Relaxed structures from a DFT study of these cases:
- a regular Si-Si bond near the interface of SiO2 on Si(001) (model 2)
- a regular Si-Si bond with added H and OH near the interface of SiO2 on Si(001) (model 2)

They can include metastable forms and reference structures, such as a clean host or a free molecule. Learned potentials proposed many of the starting structures, and made any amorphous part.

A periodic cell (H8O85Si167), relaxed in r2SCAN:
260
Lattice="12.1738 0 0 0 12.1738 0 0.0833 -0.0539 29.9199" pbc="T T T"
H 12.11 8.175 0.058
Si 9.06 6.949 0.205
Si 7.034 10.751 0.538
Si 4.096 5.236 0.658
O 7.839 7.933 0.651
Si 0.922 0.415 0.829
O 8.589 5.574 0.92
O 3.823 6.782 1.049
H 3.52 1.228 1.083
Si 10.055 3.01 1.095
Si 11.149 7.754 1.092
O 2.026 11.419 1.14
Si 4.904 1.756 1.205
Si 0.017 4.098 1.223
Si 10.899 11.648 1.263
Si 7.3 8.838 1.93
O 2.958 9.089 1.878
Si 6.13 0.049 2.207
Si 8.715 4.588 2.224
Si 1.115 2.334 2.309
Si 4.719 3.748 2.365
Si 3.513 7.638 2.406
Si 2.491 10.555 2.449
Si 9.898 1.149 2.482
Si 12.033 6.065 2.466
Si 10.971 9.653 2.462
Si 6.718 4.264 3.529
Si 5.564 7.989 3.493
Si 7.905 0.657 3.635
Si 9.008 9.182 3.616
Si 4.332 11.486 3.607
Si 2.941 2.997 3.68
Si 1.773 6.666 3.703
Si 10.248 5.453 3.818
Si 0.613 10.216 3.824
Si 11.621 1.809 3.877
Si 6.099 6.113 4.89
Si 3.651 1.149 4.972
Si 7.279 2.47 4.992
Si 2.363 4.826 5.049
Si 9.606 7.341 5.04
Si 4.91 9.7 5.006
Si 8.461 10.985 5.013
Si 0.018 12.098 5.124
Si 10.939 3.649 5.159
Si 1.19 8.418 5.162
Si 4.259 5.464 6.307
Si 1.862 0.552 6.411
Si 5.456 1.816 6.35
Si 9.08 3.025 6.429
Si 7.823 6.69 6.399
Si 11.468 7.876 6.426
Si 3.071 9.077 6.392
Si 6.673 10.345 6.398
Si 10.303 11.532 6.398
Si 0.587 4.257 6.483
Si 6.063 -0.006 7.735
Si 4.838 3.64 7.72
Si 3.64 7.255 7.74
Si 9.71 1.183 7.764
Si 1.214 2.383 7.77
Si 8.462 4.861 7.767
Si 12.105 6.076 7.811
Si 7.239 8.513 7.763
Si 10.897 9.716 7.77
Si 2.439 10.9 7.757
Si 7.892 0.565 9.106
Si 11.555 1.766 9.129
Si 3.021 3.019 9.125
Si 6.644 4.232 9.123
Si 1.79 6.701 9.117
Si 5.421 7.899 9.127
Si 9.071 9.098 9.113
Si 0.576 10.319 9.102
Si 4.245 11.549 9.098
Si 10.286 5.443 9.153
Si 3.617 1.162 10.482
Si 7.254 2.37 10.457
Si 10.914 3.59 10.477
Si 2.385 4.862 10.461
Si 6.043 6.079 10.475
Si 9.688 7.298 10.483
Si 1.166 8.523 10.495
Si 4.81 9.741 10.475
Si 8.492 10.918 10.48
Si 12.161 12.11 10.515
Si 5.441 1.748 11.833
Si 9.081 2.941 11.811
Si 0.557 4.255 11.826
Si 4.209 5.47 11.819
Si 7.868 6.702 11.83
Si 2.975 9.179 11.85
Si 6.64 10.354 11.807
Si 1.823 0.529 11.893
Si 11.5 7.914 11.858
Si 10.331 11.461 11.868
Si 1.216 2.419 13.139
Si 4.835 3.602 13.124
Si 8.457 4.806 13.087
Si 3.573 7.331 13.128
Si 9.67 1.095 13.189
Si 12.05 6.073 13.186
Si 7.272 8.578 13.162
Si 6.005 12.103 13.249
Si 10.937 9.681 13.34
Si 2.389 10.9 13.388
Si 11.56 1.739 14.415
Si 5.421 7.947 14.438
Si 3.053 3.003 14.504
Si 6.66 4.202 14.455
Si 10.193 5.416 14.513
Si 1.73 6.745 14.451
Si 7.84 0.495 14.593
Si 9.032 9.169 14.65
Si 0.551 10.293 14.832
Si 4.264 11.473 14.755
Si 10.909 3.531 15.731
Si 2.49 4.949 15.687
Si 6.121 6.116 15.682
Si 7.373 2.432 15.822
Si 9.09 7.102 15.775
Si 12.14 0.129 16.015
Si 3.666 1.252 15.971
Si 1.282 8.368 16.125
Si 4.963 9.562 16.108
Si 8.491 10.976 16.154
O 7.602 6.587 16.286
Si 0.572 4.323 16.892
Si 4.149 6.019 17.026
Si 10.1 0.262 17.238
Si 5.574 1.971 17.195
Si 9.321 2.562 17.172
O 9.879 7.414 17.168
Si 3.362 8.296 17.316
Si 1.81 0.828 17.355
O 11.95 5.641 17.516
Si 6.822 9.936 17.566
H 9.976 6.64 17.736
Si 0.402 7.086 17.934
O 5.334 3.318 18.079
O 6.098 0.842 18.234
H 2.178 11.83 18.191
Si 1.491 2.919 18.494
O 9.132 3.333 18.636
H 1.648 6.703 18.648
Si 4.277 4.389 18.681
O 3.16 8.668 18.922
O 10.422 10.039 18.913
O 2.907 3.574 19.002
O 11.56 7.656 19.044
Si 6.049 11.601 19.005
Si 10.634 11.592 19.339
Si 7.362 8.419 19.441
O 6.411 7.077 19.498
O 4.552 11.44 19.611
O 8.94 8.029 19.707
Si 10.449 8.627 19.68
O 0.514 2.912 19.786
O 12.161 11.826 19.873
O 4.886 4.958 20.068
Si 8.943 3.127 20.238
O 7.069 11.634 20.267
O 7.996 1.853 20.5
Si 3.066 8.413 20.528
Si 5.46 6.362 20.626
H 6.939 9.21 20.617
O 9.666 11.962 20.591
O 2.405 0.095 20.846
O 10.36 2.797 20.931
Si 8.196 0.332 21.011
O 8.283 4.416 20.971
O 4.191 7.321 20.972
O 1.563 8.022 20.999
Si 3.736 11.346 20.998
O 11.095 8.893 21.144
Si 0.83 0.006 21.221
Si 11.943 2.775 21.201
O 3.375 9.803 21.278
O 11.784 6.513 21.837
Si 0.146 8.037 21.799
O 0.262 1.381 21.853
O 6.366 5.96 21.916
O 0.112 3.957 22.223
O 4.645 11.823 22.238
Si 7.383 4.747 22.292
O 0.716 11.033 22.327
H 8.054 0.224 22.464
O 6.611 3.387 22.736
Si 12.039 5.371 22.937
O 0.281 8.693 23.284
O 8.283 5.19 23.569
Si 0.115 10.276 23.607
O 1.195 5.803 23.724
Si 4.649 0.053 23.797
O 4.984 1.622 23.841
O 10.757 10.77 23.795
O 10.839 5.356 24.003
Si 6.167 2.663 24.117
O 3.192 11.936 24.436
Si 9.469 4.798 24.607
O 5.76 11.429 24.641
O 9.63 3.187 24.733
O 7.4 1.869 24.82
O 8.25 10.661 24.786
O 5.607 6.395 24.942
O 0.982 10.615 24.937
O 3.273 5.178 25.006
O 6.357 8.905 24.951
Si 9.773 11.111 25.034
O 5.593 3.795 25.105
O 9.724 0.552 25.244
Si 1.691 5.393 25.189
Si 8.898 1.932 25.442
Si 6.77 10.412 25.359
Si 4.782 5.119 25.499
Si 2.433 11.031 25.53
O 0.993 3.972 25.592
Si 6.069 7.627 25.877
O 3.326 9.732 25.896
O 9.22 5.461 26.067
O 1.335 6.603 26.213
O 10.351 10.187 26.226
O 2.929 2.488 26.587
O 7.399 7.25 26.713
O 0.474 1.551 26.812
Si 1.383 2.918 26.768
O 4.885 7.937 26.933
O 2.223 11.799 26.936
O 8.809 2.251 27.022
O 6.703 10.545 26.991
O 4.758 5.192 27.116
H 3.628 2.676 27.224
Si 8.296 6.029 27.269
Si 3.752 9.015 27.294
O 12.05 8.498 27.492
Si 1.126 7.428 27.594
Si 11.167 9.875 27.573
Si 0.934 0.243 27.687
O 7.324 4.823 27.771
O 2.454 8.301 27.94
O 12.058 11.201 27.859
O 5.442 2.934 28.078
O 1.1 3.707 28.135
Si 5.786 4.526 28.155
O 5.525 0.308 28.252
O 4.436 10.072 28.327
Si 5.853 10.881 28.359
O 9.29 0.153 28.485
Si 8.893 1.725 28.531
O 9.167 6.597 28.516
O 0.941 6.288 28.748
O 10.033 9.791 28.756
Si 5.876 1.687 29.034
O 1.263 0.774 29.186
O 7.47 1.833 29.287
Si 1.308 4.785 29.298
O 9.894 2.643 29.403
O 5.493 5.132 29.617
Si 9.403 11.094 29.574
O 2.885 4.687 29.729

A periodic cell (H8O85Si167, charge +1, net moment 1 μB), relaxed in r2SCAN:
260
Lattice="12.1738 0 0 0 12.1738 0 0.0833 -0.0539 29.9199" pbc="T T T"
H 12.114 8.165 0.068
Si 9.058 6.93 0.201
Si 7.022 10.736 0.534
Si 4.097 5.222 0.659
O 7.841 7.914 0.661
Si 0.921 0.397 0.828
O 8.591 5.555 0.92
H 3.521 1.212 1.089
Si 10.057 2.991 1.096
O 3.825 6.767 1.062
Si 11.147 7.736 1.093
Si 4.905 1.741 1.204
Si 0.02 4.08 1.224
O 2.022 11.401 1.152
Si 10.893 11.63 1.261
Si 7.297 8.824 1.928
O 2.953 9.07 1.897
Si 6.129 0.032 2.209
Si 8.716 4.57 2.223
Si 1.117 2.314 2.311
Si 4.72 3.731 2.366
Si 3.513 7.62 2.415
Si 9.897 1.129 2.487
Si 12.033 6.046 2.467
Si 10.965 9.634 2.463
Si 2.488 10.539 2.458
Si 6.718 4.245 3.53
Si 5.566 7.971 3.506
Si 7.904 0.639 3.641
Si 9.004 9.165 3.625
Si 4.334 11.471 3.615
Si 2.943 2.977 3.682
Si 1.767 6.643 3.713
Si 10.248 5.433 3.822
Si 0.603 10.198 3.834
Si 11.622 1.791 3.88
Si 6.101 6.093 4.894
Si 3.653 1.131 4.981
Si 7.279 2.452 4.997
Si 9.607 7.321 5.041
Si 4.91 9.682 5.013
Si 8.46 10.967 5.021
Si 2.367 4.803 5.055
Si 0.016 12.078 5.133
Si 10.943 3.63 5.164
Si 1.19 8.398 5.166
Si 4.259 5.447 6.314
Si 1.864 0.537 6.42
Si 5.458 1.801 6.359
Si 9.081 3.008 6.432
Si 7.82 6.672 6.406
Si 11.462 7.858 6.435
Si 3.067 9.062 6.403
Si 6.673 10.332 6.41
Si 10.304 11.515 6.411
Si 0.587 4.24 6.491
Si 4.841 3.625 7.726
Si 3.64 7.235 7.747
Si 6.063 12.153 7.748
Si 9.712 1.167 7.772
Si 1.217 2.365 7.78
Si 8.468 4.845 7.77
Si 12.111 6.059 7.817
Si 7.238 8.493 7.768
Si 10.898 9.694 7.782
Si 2.439 10.88 7.771
Si 7.896 0.553 9.117
Si 11.555 1.753 9.137
Si 3.023 3.008 9.132
Si 6.645 4.221 9.127
Si 1.788 6.689 9.128
Si 5.416 7.887 9.135
Si 9.066 9.08 9.124
Si 0.578 10.303 9.117
Si 4.248 11.538 9.113
Si 10.283 5.431 9.16
Si 3.622 1.153 10.491
Si 7.262 2.365 10.462
Si 10.92 3.579 10.483
Si 2.386 4.848 10.47
Si 6.051 6.067 10.477
Si 9.692 7.281 10.495
Si 1.169 8.503 10.514
Si 4.813 9.721 10.494
Si 8.489 10.898 10.488
Si 12.157 12.093 10.524
Si 5.45 1.746 11.84
Si 9.082 2.942 11.822
Si 0.553 4.248 11.839
Si 4.212 5.462 11.82
Si 7.862 6.696 11.842
Si 6.644 10.342 11.828
Si 1.823 0.522 11.894
Si 11.497 7.905 11.876
Si 2.975 9.169 11.87
Si 10.327 11.439 11.873
Si 1.22 2.408 13.141
Si 4.857 3.605 13.127
Si 8.471 4.811 13.105
Si 3.595 7.313 13.143
Si 9.661 1.077 13.177
Si 12.05 6.064 13.209
Si 7.291 8.563 13.191
Si 6.002 12.098 13.257
Si 10.935 9.665 13.362
Si 2.384 10.896 13.396
Si 11.553 1.705 14.396
Si 3.065 2.998 14.495
Si 6.667 4.216 14.48
Si 1.739 6.738 14.456
Si 5.433 7.943 14.461
Si 7.838 0.492 14.597
Si 10.191 5.419 14.55
Si 9.05 9.132 14.694
Si 0.554 10.284 14.843
Si 4.255 11.481 14.76
Si 10.895 3.487 15.7
Si 2.523 4.938 15.677
Si 6.148 6.126 15.732
Si 7.369 2.429 15.831
Si 9.124 7.077 15.888
Si 12.13 0.118 16.017
Si 3.66 1.26 15.978
Si 1.31 8.361 16.132
Si 4.945 9.572 16.105
Si 8.486 10.969 16.155
O 7.607 6.603 16.38
Si 0.55 4.335 16.818
Si 4.154 6.023 17.039
H 9.833 7.31 17.147
Si 10.09 0.257 17.238
Si 5.564 1.983 17.213
Si 9.315 2.553 17.178
O 11.855 5.705 17.173
Si 1.78 0.879 17.344
Si 3.371 8.295 17.335
Si 6.791 9.952 17.554
Si 0.298 7.044 17.835
O 5.327 3.332 18.091
H 2.16 11.914 18.22
O 6.082 0.854 18.253
Si 1.445 2.981 18.483
O 9.129 3.318 18.639
Si 4.252 4.392 18.689
O 1.512 6.417 18.757
O 11.351 7.648 18.802
O 3.192 8.701 18.934
O 10.324 10.048 18.922
O 2.889 3.559 18.984
Si 6.041 11.607 19.013
Si 10.607 11.592 19.342
Si 7.277 8.412 19.409
O 6.328 7.073 19.478
O 8.855 8.007 19.619
Si 10.359 8.602 19.617
O 4.548 11.432 19.625
H 1.447 6.638 19.697
O 0.47 2.951 19.773
O 12.148 11.78 19.85
O 4.822 4.96 20.092
Si 8.921 3.136 20.242
O 7.08 11.627 20.258
O 7.975 1.86 20.508
Si 3.075 8.444 20.535
Si 5.417 6.359 20.638
H 6.879 9.197 20.598
O 9.67 11.996 20.606
O 2.386 0.096 20.837
Si 8.187 0.341 21.018
O 10.334 2.826 20.954
O 8.246 4.423 20.96
O 4.16 7.33 21.004
O 1.545 8.016 20.954
Si 3.723 11.361 21.009
O 11.071 8.799 21.055
Si 0.809 -0.01 21.197
Si 11.919 2.777 21.197
O 3.344 9.822 21.308
O 0.23 1.365 21.81
O 11.828 6.468 21.795
Si 0.122 8.012 21.773
O 6.342 5.965 21.913
O 0.124 3.925 22.245
O 4.636 11.846 22.24
Si 7.356 4.747 22.29
O 0.69 11.018 22.304
H 8.035 0.224 22.469
O 6.582 3.389 22.737
Si 12.041 5.348 22.936
O 0.236 8.683 23.243
O 8.262 5.186 23.564
Si 0.094 10.268 23.59
O 1.183 5.799 23.734
Si 4.637 0.056 23.806
O 10.739 10.761 23.787
O 4.969 1.624 23.866
O 10.816 5.365 23.971
Si 6.157 2.665 24.125
O 3.177 11.923 24.43
Si 9.456 4.799 24.595
O 5.748 11.424 24.641
O 9.629 3.189 24.729
O 7.398 1.872 24.815
O 8.24 10.66 24.788
O 5.591 6.394 24.945
O 0.974 10.583 24.913
O 3.262 5.165 25.015
O 6.348 8.901 24.951
Si 9.763 11.108 25.031
O 5.593 3.796 25.12
O 9.72 0.55 25.236
Si 1.682 5.381 25.198
Si 8.897 1.933 25.436
Si 6.759 10.408 25.357
Si 4.772 5.116 25.506
Si 2.419 11.012 25.519
O 0.98 3.961 25.595
Si 6.06 7.624 25.879
O 3.314 9.716 25.891
O 9.215 5.462 26.057
O 1.324 6.59 26.222
O 10.348 10.184 26.221
O 2.915 2.466 26.59
O 7.392 7.245 26.712
O 0.459 1.542 26.822
Si 1.372 2.905 26.77
O 4.882 7.934 26.941
O 2.199 11.779 26.922
O 8.812 2.243 27.019
O 6.693 10.538 26.991
O 4.749 5.191 27.124
H 3.62 2.672 27.213
Si 8.29 6.023 27.261
Si 3.741 9.007 27.293
O 12.04 8.487 27.497
Si 1.118 7.42 27.6
Si 11.157 9.864 27.571
Si 0.923 0.229 27.686
O 7.32 4.816 27.766
O 2.446 8.293 27.943
O 12.043 11.191 27.869
O 5.435 2.93 28.079
O 1.097 3.7 28.136
Si 5.783 4.521 28.154
O 5.518 0.302 28.254
O 4.42 10.071 28.325
Si 5.838 10.874 28.353
O 9.28 0.141 28.487
Si 8.89 1.715 28.527
O 9.162 6.585 28.514
O 0.937 6.28 28.759
O 10.02 9.777 28.753
Si 5.874 1.682 29.029
O 1.266 0.752 29.187
O 7.468 1.828 29.284
Si 1.308 4.776 29.298
O 9.896 2.623 29.408
O 5.495 5.122 29.621
Si 9.394 11.079 29.568
O 2.884 4.677 29.736

A periodic cell (H8O85Si167, charge +2), relaxed in r2SCAN:
260
Lattice="12.1738 0 0 0 12.1738 0 0.0833 -0.0539 29.9199" pbc="T T T"
H 12.12 8.157 0.074
Si 9.058 6.915 0.196
Si 7.017 10.727 0.528
Si 4.101 5.216 0.657
O 7.844 7.897 0.669
Si 0.92 0.388 0.826
O 8.596 5.538 0.918
H 3.52 1.203 1.094
Si 10.062 2.978 1.094
O 3.833 6.76 1.069
Si 11.146 7.723 1.089
Si 4.905 1.732 1.199
Si 0.024 4.068 1.218
O 2.017 11.391 1.159
Si 10.891 11.62 1.262
Si 7.296 8.818 1.921
O 2.947 9.059 1.911
Si 6.13 0.022 2.204
Si 8.718 4.557 2.222
Si 1.118 2.305 2.31
Si 4.722 3.722 2.362
Si 3.515 7.611 2.418
Si 9.895 1.116 2.489
Si 12.033 6.034 2.463
Si 10.959 9.62 2.46
Si 2.486 10.53 2.462
Si 6.718 4.234 3.529
Si 5.57 7.963 3.514
Si 7.902 0.629 3.643
Si 8.998 9.156 3.63
Si 4.337 11.465 3.617
Si 2.946 2.968 3.679
Si 1.762 6.629 3.717
Si 10.25 5.422 3.822
Si 0.594 10.19 3.838
Si 11.622 1.786 3.878
Si 6.104 6.082 4.894
Si 3.655 1.122 4.982
Si 7.279 2.443 4.998
Si 9.607 7.309 5.039
Si 4.908 9.672 5.014
Si 8.457 10.957 5.024
Si 2.372 4.79 5.055
Si 12.184 12.068 5.135
Si 10.946 3.621 5.166
Si 1.19 8.386 5.164
Si 4.258 5.442 6.314
Si 1.863 0.535 6.418
Si 5.458 1.795 6.361
Si 9.079 3.002 6.432
Si 7.817 6.666 6.41
Si 11.456 7.852 6.437
Si 3.062 9.057 6.405
Si 6.669 10.328 6.416
Si 10.301 11.51 6.417
Si 0.588 4.235 6.492
Si 4.844 3.62 7.726
Si 3.639 7.227 7.748
Si 9.711 1.163 7.775
Si 1.22 2.359 7.781
Si 8.471 4.839 7.769
Si 12.115 6.053 7.817
Si 7.236 8.486 7.77
Si 10.896 9.685 7.786
Si 2.434 10.871 7.773
Si 6.06 12.146 7.754
Si 7.893 0.553 9.12
Si 11.555 1.753 9.136
Si 3.024 3.008 9.131
Si 6.643 4.221 9.127
Si 1.783 6.69 9.13
Si 5.408 7.887 9.138
Si 9.059 9.079 9.129
Si 0.577 10.303 9.121
Si 4.242 11.538 9.116
Si 10.28 5.432 9.16
Si 3.621 1.153 10.492
Si 7.263 2.366 10.461
Si 10.924 3.579 10.481
Si 2.387 4.846 10.469
Si 6.051 6.066 10.476
Si 9.692 7.277 10.499
Si 1.167 8.498 10.521
Si 4.807 9.714 10.501
Si 8.486 10.895 10.493
Si 12.156 12.093 10.524
Si 5.45 1.752 11.841
Si 9.081 2.948 11.821
Si 0.551 4.254 11.839
Si 4.206 5.467 11.819
Si 7.853 6.7 11.845
Si 6.638 10.346 11.831
Si 1.821 0.527 11.893
Si 11.491 7.911 11.879
Si 2.966 9.175 11.878
Si 10.326 11.442 11.872
Si 1.221 2.412 13.14
Si 4.859 3.611 13.122
Si 8.472 4.814 13.104
Si 9.662 1.08 13.174
Si 12.049 6.066 13.21
Si 3.594 7.31 13.151
Si 7.291 8.564 13.197
Si 6.001 12.102 13.259
Si 10.932 9.67 13.366
Si 2.38 10.903 13.401
Si 11.552 1.712 14.393
Si 3.062 3.008 14.495
Si 6.661 4.225 14.482
Si 1.726 6.751 14.463
Si 5.425 7.959 14.465
Si 7.84 0.5 14.596
Si 10.185 5.429 14.552
Si 9.049 9.144 14.699
Si 0.55 10.296 14.846
Si 4.254 11.491 14.76
Si 10.896 3.496 15.695
Si 2.534 4.95 15.675
Si 6.148 6.135 15.733
Si 7.374 2.436 15.827
Si 9.123 7.086 15.893
Si 12.127 0.129 16.019
Si 3.662 1.268 15.976
Si 1.307 8.376 16.137
Si 4.946 9.587 16.111
Si 8.486 10.979 16.163
O 7.604 6.614 16.375
Si 0.549 4.347 16.809
Si 4.151 6.04 17.04
Si 10.091 0.267 17.246
Si 5.567 1.993 17.214
Si 9.315 2.564 17.182
O 11.86 5.72 17.155
H 9.829 7.314 17.154
Si 1.781 0.891 17.341
Si 3.37 8.31 17.339
Si 6.791 9.963 17.56
Si 0.295 7.053 17.839
O 5.335 3.35 18.078
H 2.167 11.934 18.223
O 6.08 0.865 18.253
Si 1.45 2.994 18.481
O 9.127 3.335 18.633
Si 4.259 4.402 18.688
O 1.507 6.42 18.753
O 11.341 7.651 18.797
O 3.191 8.707 18.935
O 10.329 10.057 18.917
O 2.897 3.565 18.971
Si 6.04 11.619 19.019
Si 7.276 8.42 19.417
Si 10.61 11.597 19.35
O 6.33 7.08 19.479
O 8.855 8.021 19.62
Si 10.359 8.612 19.62
O 4.547 11.439 19.625
H 1.457 6.658 19.692
O 0.47 2.968 19.762
O 12.152 11.789 19.848
O 4.824 4.971 20.087
Si 8.921 3.146 20.24
O 7.083 11.636 20.258
O 7.98 1.865 20.492
Si 3.076 8.451 20.539
Si 5.42 6.367 20.643
H 6.873 9.209 20.6
O 9.671 11.999 20.61
O 2.389 0.106 20.834
O 10.337 2.833 20.942
O 1.547 8.016 20.946
Si 8.189 0.352 21.02
O 8.245 4.429 20.96
O 4.163 7.339 21.005
Si 3.723 11.37 21.012
O 11.079 8.81 21.051
Si 0.813 0 21.198
Si 11.921 2.789 21.191
O 3.34 9.831 21.306
O 0.234 1.378 21.801
O 11.827 6.477 21.794
Si 0.126 8.019 21.773
O 6.343 5.968 21.915
O 0.127 3.937 22.235
O 4.638 11.849 22.241
Si 7.355 4.749 22.294
O 0.692 11.031 22.307
H 8.035 0.243 22.471
O 6.581 3.389 22.735
Si 12.041 5.355 22.934
O 0.247 8.691 23.239
O 8.261 5.183 23.568
Si 0.098 10.274 23.59
O 1.182 5.802 23.735
Si 4.639 0.057 23.809
O 10.74 10.759 23.785
O 4.97 1.625 23.867
O 10.815 5.366 23.966
Si 6.158 2.665 24.125
O 3.18 11.921 24.432
Si 9.458 4.796 24.595
O 5.751 11.425 24.642
O 9.633 3.187 24.73
O 7.401 1.871 24.812
O 8.242 10.655 24.785
O 5.587 6.392 24.943
O 6.346 8.899 24.948
O 0.974 10.587 24.916
O 3.261 5.153 25.012
Si 9.764 11.105 25.03
O 5.599 3.796 25.122
O 9.721 0.546 25.238
Si 1.682 5.376 25.196
Si 8.899 1.93 25.434
Si 6.76 10.404 25.353
Si 4.772 5.113 25.504
Si 2.42 11.01 25.521
O 0.976 3.958 25.595
Si 6.059 7.622 25.876
O 3.312 9.712 25.892
O 9.22 5.459 26.057
O 1.33 6.584 26.223
O 10.349 10.181 26.222
O 2.913 2.451 26.58
O 7.392 7.242 26.709
O 0.456 1.536 26.824
Si 1.372 2.897 26.763
O 4.884 7.932 26.942
O 2.201 11.774 26.927
O 8.811 2.237 27.02
O 6.695 10.534 26.989
O 4.746 5.187 27.124
H 3.622 2.669 27.194
Si 8.289 6.019 27.255
Si 3.74 9.001 27.292
O 12.042 8.481 27.5
Si 1.121 7.414 27.598
Si 11.16 9.858 27.567
Si 0.922 0.223 27.685
O 7.321 4.813 27.765
O 2.448 8.286 27.947
O 12.043 11.185 27.875
O 5.437 2.926 28.079
O 1.109 3.689 28.136
Si 5.784 4.518 28.149
O 5.519 0.297 28.253
O 4.419 10.066 28.326
Si 5.835 10.869 28.343
O 9.28 0.132 28.489
Si 8.889 1.707 28.524
O 9.16 6.58 28.512
O 0.936 6.275 28.76
O 10.023 9.766 28.754
Si 5.877 1.677 29.024
O 1.263 0.745 29.19
O 7.469 1.82 29.288
Si 1.311 4.77 29.291
O 9.899 2.609 29.41
O 5.497 5.115 29.62
Si 9.393 11.067 29.562
O 2.882 4.674 29.745
